Relaxed surfaces of TaMo4Si3 (I4/mcm)

Miller indices refer to the conventional cell with roughly a = 9.7 Å, c = 5.0 Å. A slab's termination, or an adsorbate's site, needn't be the most stable one. Unless it was free, the lattice is the bulk crystal's, which may come from another functional.

A (110) slab (16 Mo, 12 Si and 4 Ta atoms), relaxed in RPBE with the first 16 atoms held:
32
Lattice="5.0396 0 0 2.5198 6.8934 0 0 0 27.6407" pbc="T T F"
Si 2.52 1.075 10.897
Ta 1.26 3.447 10.897
Ta 3.78 3.447 10.897
Si 2.52 5.818 10.897
Mo 5.04 1.046 12.306
Mo 5.04 5.847 12.306
Mo 2.52 2.038 13.297
Si 5.04 3.447 13.268
Mo 2.52 4.856 13.297
Si 1.26 0 14.343
Si 3.78 0 14.343
Mo 5.04 2.038 15.39
Si 2.52 3.447 15.419
Mo 5.04 4.856 15.39
Mo 2.52 1.046 16.381
Mo 2.52 5.847 16.381
Si 1.26 0 7.5
Si 3.78 0 7.5
Si 5.04 3.447 8.453
Mo 2.52 2.056 8.555
Mo 2.52 4.838 8.555
Mo 5.04 1.064 9.506
Mo 5.04 5.83 9.506
Si 5.04 1.066 17.799
Ta 1.262 3.447 17.775
Ta 3.777 3.447 17.775
Si 5.04 5.828 17.799
Mo 2.52 1.083 19.138
Mo 2.52 5.811 19.138
Mo 5.04 2.197 20.034
Mo 5.04 4.696 20.034
Si 2.52 3.447 20.275

A (110) slab with CO added as an adsorbate (1 C, 16 Mo, 1 O, 12 Si and 4 Ta atoms), relaxed in RPBE with the first 23 atoms held:
34
Lattice="5.0396 0 0 2.5198 6.8934 0 0 0 27.6407" pbc="T T F"
Si 1.26 0 6.25
Si 3.78 0 6.25
Si 5.04 3.447 7.203
Mo 2.52 2.056 7.305
Mo 2.52 4.838 7.305
Mo 5.04 1.064 8.256
Mo 5.04 5.83 8.256
Si 2.52 1.075 9.647
Ta 1.26 3.447 9.647
Ta 3.78 3.447 9.647
Si 2.52 5.818 9.647
Mo 5.04 1.046 11.056
Mo 5.04 5.847 11.056
Mo 2.52 2.038 12.047
Si 5.04 3.447 12.018
Mo 2.52 4.856 12.047
Si 1.26 0 13.093
Si 3.78 0 13.093
Mo 5.04 2.038 14.14
Mo 5.04 4.856 14.14
Si 2.52 3.447 14.169
Mo 2.52 1.046 15.131
Mo 2.52 5.847 15.131
Si 5.037 1.065 16.54
Ta 3.776 3.457 16.518
Ta 6.299 3.456 16.518
Si 5.04 5.816 16.559
Mo 2.516 1.061 17.853
Mo 2.518 5.823 18.032
Mo 5.036 2.168 18.826
Mo 5.037 4.626 18.814
Si 2.517 3.379 18.998
C 2.524 6.816 19.757
O 5.044 0.601 20.754

A (110) slab with CO added as an adsorbate (1 C, 16 Mo, 1 O, 12 Si and 4 Ta atoms), relaxed in RPBE with the first 23 atoms held:
34
Lattice="5.0396 0 0 2.5198 6.8934 0 0 0 27.6407" pbc="T T F"
Si 1.26 0 6.25
Si 3.78 0 6.25
Si 5.04 3.447 7.203
Mo 2.52 2.056 7.305
Mo 2.52 4.838 7.305
Mo 5.04 1.064 8.256
Mo 5.04 5.83 8.256
Si 2.52 1.075 9.647
Ta 1.26 3.447 9.647
Ta 3.78 3.447 9.647
Si 2.52 5.818 9.647
Mo 5.04 1.046 11.056
Mo 5.04 5.847 11.056
Mo 2.52 2.038 12.047
Si 5.04 3.447 12.018
Mo 2.52 4.856 12.047
Si 1.26 0 13.093
Si 3.78 0 13.093
Mo 5.04 2.038 14.14
Mo 5.04 4.856 14.14
Si 2.52 3.447 14.169
Mo 2.52 1.046 15.131
Mo 2.52 5.847 15.131
Si 4.973 1.079 16.501
Ta 1.259 3.423 16.544
Si 5.077 5.822 16.513
Ta 3.772 3.464 16.552
Mo 2.568 1.049 17.969
Mo 2.493 5.882 17.969
Mo 5.075 2.086 18.8
Mo 5.012 4.794 18.811
Si 2.51 3.472 18.992
C 1.136 0.058 19.35
O 4.734 6.739 20.04
